Relaxed structures: Pm-3m YPd3(100) on P42/mnm MoO2(100)

4 cells of YPd3(100) on 5 of MoO2(100), with [011] along [01-1]; the film is strained by +4.8% and −4.9% in the plane and +0.5% along its normal. The learned potential PET-MAD placed the film on the substrate, for up to three pairs of terminations. DFT then relaxed up to 6 Å on each side of the interface, with the rest of the substrate held and the rest of the film rigid, and the same atoms of each slab alone.

The interface (25 Mo, 50 O, 36 Pd and 12 Y atoms), relaxed in r2SCAN+rVV10:
123
Lattice="2.7057 4.912 0 -10.8228 4.912 0 0 0 38.4" pbc="T T F"
O -9.476 5.083 7.125
O -6.77 5.083 7.125
O -4.064 5.083 7.125
O -1.359 5.083 7.125
O 1.347 5.083 7.125
Mo -0.004 0.019 8.466
Mo -8.121 4.931 8.466
Mo -5.415 4.931 8.466
Mo -2.71 4.931 8.466
Mo -0.004 4.931 8.466
O -6.766 3.776 9.338
O -4.06 3.776 9.338
O -1.354 3.776 9.338
O 1.351 3.776 9.338
O -6.766 8.688 9.338
O -2.705 1.397 9.709
O 0.001 1.397 9.709
O -8.116 6.309 9.709
O -5.411 6.309 9.709
O -2.705 6.309 9.709
Mo -4.059 2.443 10.882
Mo -1.354 2.443 10.882
Mo -9.471 7.355 10.882
Mo -6.765 7.355 10.882
Mo -4.059 7.355 10.882
O -5.412 3.531 11.885
O -2.706 3.531 11.885
O -0.001 3.531 11.885
O -8.118 8.443 11.885
O -5.412 8.443 11.885
O -1.353 1.068 12.207
O -9.47 5.98 12.207
O -6.764 5.98 12.207
O -4.058 5.98 12.207
O -1.353 5.98 12.207
Mo 0 0 13.298
Mo -8.117 4.912 13.298
Mo -5.411 4.912 13.298
Mo -2.706 4.912 13.298
Mo 0 4.912 13.298
O -6.756 3.829 14.322
O -4.083 3.8 14.338
O -6.758 8.749 14.339
O -1.333 3.827 14.351
O 1.329 3.817 14.355
O 0.01 1.32 14.691
O -2.723 6.235 14.674
O -8.117 6.299 14.733
O -5.417 6.31 14.704
O -2.717 1.402 14.757
Mo -4.201 2.437 15.716
Mo -1.201 2.462 15.72
Mo -6.759 7.443 15.715
Mo -3.985 7.414 15.718
Mo 1.279 2.434 15.798
O -2.738 3.446 16.764
O -5.411 3.655 16.772
O -8.171 8.463 16.777
O -5.353 8.51 16.755
O 0.002 3.605 16.882
O -1.317 1.171 17.215
O -6.765 6.138 17.196
O -4.039 6.091 17.206
O -9.486 5.971 17.331
O -1.392 6.046 17.371
Mo -2.766 4.786 17.959
Mo -5.487 5.005 18.1
Mo 2.585 4.831 18.201
Mo -7.926 4.874 18.193
Mo 0.182 4.948 18.245
O -6.673 3.611 19.147
O -6.715 8.841 19.176
O 1.37 3.532 19.33
O -1.442 4.239 19.378
O -4 4.896 19.526
Y -0.306 2.677 20.583
Pd 0.883 5.446 20.809
Y -7.717 7.938 20.864
Pd -9.001 5.483 20.973
Y -6.12 4.226 21.082
Y -2.349 5.436 21.118
Pd -4.976 6.741 21.167
Pd -3.46 2.803 21.27
Pd 1.183 2.453 22.983
Pd 2.546 4.939 22.969
Pd -7.012 6.125 23.012
Pd -5.633 8.581 23.038
Pd -1.481 3.563 23.054
Pd -4.224 4.836 23.136
Pd -2.916 7.305 23.139
Pd -0.17 6.007 23.171
Y -0.857 1.752 25.144
Pd -3.584 2.998 25.144
Pd 0.512 4.195 25.114
Y -6.311 4.26 25.14
Pd -8.974 5.491 25.101
Pd -4.943 6.7 25.111
Y -7.618 7.954 25.093
Y -2.205 5.442 25.152
Pd 1.166 2.394 27.15
Pd -1.541 3.623 27.145
Pd -4.245 4.85 27.15
Pd 2.517 4.851 27.145
Pd -6.952 6.079 27.145
Pd -0.187 6.078 27.15
Pd -2.894 7.307 27.145
Pd -5.598 8.534 27.15
Y -0.862 1.78 29.23
Pd -3.569 3.01 29.185
Y -6.273 4.236 29.23
Pd 0.489 4.238 29.185
Pd -8.981 5.466 29.185
Y -2.215 5.464 29.23
Pd -4.922 6.694 29.185
Y -7.626 7.92 29.23
Pd 1.165 2.395 31.168
Pd -1.539 3.622 31.196
Pd -4.247 4.851 31.168
Pd 2.519 4.851 31.196
Pd -6.951 6.079 31.196
Pd -0.188 6.079 31.168
Pd -2.892 7.306 31.196
Pd -5.6 8.535 31.168

The strained slab of Pm-3m YPd3(100) alone (36 Pd and 12 Y atoms), relaxed in r2SCAN+rVV10:
48
Lattice="2.7057 4.912 0 -10.8228 4.912 0 0 0 24" pbc="T T F"
Y -0.8 1.856 6.956
Y -6.211 4.312 6.956
Y -2.153 5.54 6.956
Y -7.565 7.996 6.956
Pd -3.506 3.084 7.118
Pd 0.552 4.312 7.118
Pd -8.917 5.539 7.118
Pd -4.859 6.768 7.118
Pd 1.229 2.47 9.006
Pd -1.477 3.698 8.982
Pd -4.182 4.926 9.007
Pd 2.582 4.926 8.982
Pd -6.888 6.154 8.982
Pd -0.124 6.154 9.007
Pd -2.83 7.382 8.982
Pd -5.535 8.61 9.007
Y -0.8 1.856 11.062
Pd -3.506 3.084 11.051
Y -6.211 4.312 11.062
Pd 0.553 4.312 11.051
Pd -8.917 5.54 11.051
Y -2.153 5.54 11.062
Pd -4.858 6.768 11.051
Y -7.564 7.996 11.062
Pd 1.23 2.469 13.081
Pd -1.477 3.699 13.077
Pd -4.181 4.925 13.081
Pd 2.582 4.927 13.077
Pd -6.888 6.155 13.077
Pd -0.123 6.153 13.081
Pd -2.83 7.383 13.077
Pd -5.534 8.609 13.081
Pd -3.505 3.086 15.116
Pd 0.553 4.314 15.116
Pd -8.916 5.542 15.116
Pd -4.858 6.77 15.116
Y -0.798 1.856 15.162
Y -6.209 4.312 15.162
Y -2.15 5.54 15.162
Y -7.562 7.996 15.162
Pd 1.229 2.47 17.099
Pd -1.475 3.698 17.127
Pd -4.183 4.926 17.099
Pd 2.583 4.926 17.127
Pd -6.887 6.154 17.127
Pd -0.124 6.154 17.099
Pd -2.828 7.382 17.127
Pd -5.535 8.61 17.099

The interface (25 Mo, 50 O, 36 Pd and 12 Y atoms), relaxed in r2SCAN+rVV10:
123
Lattice="2.7057 4.912 0 -10.8228 4.912 0 0 0 38.4" pbc="T T F"
O -9.476 5.083 7.008
O -6.77 5.083 7.008
O -4.064 5.083 7.008
O -1.359 5.083 7.008
O 1.347 5.083 7.008
Mo -0.004 0.019 8.348
Mo -8.121 4.931 8.348
Mo -5.415 4.931 8.348
Mo -2.71 4.931 8.348
Mo -0.004 4.931 8.348
O -6.766 3.776 9.22
O -4.06 3.776 9.22
O -1.354 3.776 9.22
O 1.351 3.776 9.22
O -6.766 8.688 9.22
O -2.705 1.397 9.591
O 0.001 1.397 9.591
O -8.116 6.309 9.591
O -5.411 6.309 9.591
O -2.705 6.309 9.591
Mo -4.059 2.443 10.764
Mo -1.354 2.443 10.764
Mo -9.471 7.355 10.764
Mo -6.765 7.355 10.764
Mo -4.059 7.355 10.764
O -5.412 3.531 11.768
O -2.706 3.531 11.768
O -0.001 3.531 11.768
O -8.118 8.443 11.768
O -5.412 8.443 11.768
O -1.353 1.068 12.089
O -9.47 5.98 12.089
O -6.764 5.98 12.089
O -4.058 5.98 12.089
O -1.353 5.98 12.089
Mo 0 0 13.18
Mo -8.117 4.912 13.18
Mo -5.411 4.912 13.18
Mo -2.706 4.912 13.18
Mo 0 4.912 13.18
O -6.781 3.805 14.21
O -4.039 3.806 14.196
O -1.376 3.801 14.219
O 1.368 3.818 14.229
O -6.769 8.728 14.229
O -2.706 1.302 14.578
O 0.003 1.395 14.639
O -8.1 6.252 14.602
O -5.433 6.25 14.611
O -2.718 6.312 14.649
Mo -1.471 2.439 15.61
Mo -3.93 2.481 15.57
Mo -9.362 7.395 15.617
Mo -4.175 7.423 15.595
Mo -6.766 7.397 15.657
O -0.036 3.544 16.622
O -5.379 3.586 16.56
O -2.702 3.658 16.678
O -8.081 8.57 16.719
O -5.463 8.558 16.715
O -9.449 6.15 17.139
O -1.383 1.159 17.241
O -4.096 6.232 17.21
O -1.327 6.236 17.229
O -6.764 6.061 17.27
Mo -5.362 4.826 17.907
Mo -0.07 4.841 17.9
Mo -2.72 5.027 17.934
Mo -10.659 4.923 18.118
Mo -8.254 4.901 18.14
O -6.645 4.014 19.045
O 1.252 4.179 19.096
O -1.366 4.627 19.289
O -4.079 4.65 19.303
O -6.829 8.725 19.288
Pd -8.743 5.044 20.896
Pd -0.618 1.285 20.986
Pd -3.115 2.732 21.022
Pd -4.872 5.958 21.017
Pd -7.343 7.347 20.966
Pd -6.08 3.376 21.076
Pd 0.615 3.742 21.102
Pd -1.994 5.386 21.191
Pd -6.804 5.549 23.006
Y 0.078 5.672 23.047
Y -9.432 6.829 23.014
Y -5.42 7.998 22.995
Pd -8.069 9.277 23.02
Pd -1.265 3.203 23.068
Y -4.041 4.351 23.061
Pd -2.706 6.838 23.266
Pd -0.625 1.31 25.087
Pd -3.334 2.539 25.126
Pd -6.116 3.793 25.106
Pd 0.728 3.77 25.087
Pd -8.784 4.971 25.074
Pd -1.973 4.97 25.113
Pd -4.746 6.209 25.112
Pd -7.422 7.424 25.077
Pd -1.328 3.147 27.131
Y -4.035 4.373 27.127
Pd -6.739 5.603 27.131
Y 0.024 5.601 27.127
Y -9.446 6.829 27.127
Pd -2.681 6.831 27.131
Y -5.388 8.057 27.127
Pd -8.092 9.287 27.131
Pd -0.648 1.305 29.189
Pd -3.355 2.534 29.22
Pd -6.059 3.761 29.189
Pd 0.703 3.762 29.22
Pd -8.767 4.99 29.22
Pd -2.001 4.989 29.189
Pd -4.708 6.218 29.22
Pd -7.412 7.445 29.189
Pd -1.329 3.145 31.06
Pd -6.741 5.601 31.06
Pd -2.682 6.829 31.06
Pd -8.094 9.285 31.06
Y -4.033 4.376 31.309
Y 0.026 5.604 31.309
Y -9.444 6.832 31.309
Y -5.386 8.059 31.309

The strained slab of Pm-3m YPd3(100) alone (36 Pd and 12 Y atoms), relaxed in r2SCAN+rVV10:
48
Lattice="2.7057 4.912 0 -10.8228 4.912 0 0 0 24" pbc="T T F"
Pd -0.607 1.513 6.897
Pd -3.313 2.741 6.879
Pd -6.019 3.969 6.897
Pd 0.746 3.969 6.879
Pd -8.724 5.197 6.879
Pd -1.96 5.197 6.897
Pd -4.666 6.425 6.879
Pd -7.372 7.653 6.897
Pd -1.284 3.355 8.892
Y -3.989 4.583 8.855
Pd -6.695 5.811 8.892
Y 0.069 5.811 8.855
Y -9.401 7.039 8.855
Pd -2.637 7.039 8.892
Y -5.342 8.267 8.855
Pd -8.048 9.495 8.892
Pd -0.607 1.514 10.916
Pd -3.312 2.741 10.924
Pd -6.018 3.969 10.916
Pd 0.746 3.969 10.924
Pd -8.724 5.197 10.924
Pd -1.96 5.197 10.916
Pd -4.665 6.425 10.924
Pd -7.371 7.653 10.916
Pd -1.283 3.356 12.946
Y -3.99 4.582 12.943
Pd -6.694 5.812 12.946
Y 0.069 5.81 12.943
Y -9.401 7.038 12.943
Pd -2.635 7.04 12.946
Y -5.342 8.266 12.943
Pd -8.047 9.496 12.946
Pd -0.602 1.514 15.004
Pd -3.31 2.743 15.036
Pd -6.014 3.97 15.004
Pd 0.749 3.971 15.036
Pd -8.722 5.199 15.036
Pd -1.955 5.198 15.004
Pd -4.663 6.427 15.036
Pd -7.367 7.654 15.004
Pd -1.284 3.354 16.876
Pd -6.695 5.811 16.876
Pd -2.637 7.038 16.876
Pd -8.048 9.495 16.876
Y -3.988 4.585 17.125
Y 0.071 5.813 17.125
Y -9.399 7.041 17.125
Y -5.34 8.269 17.125
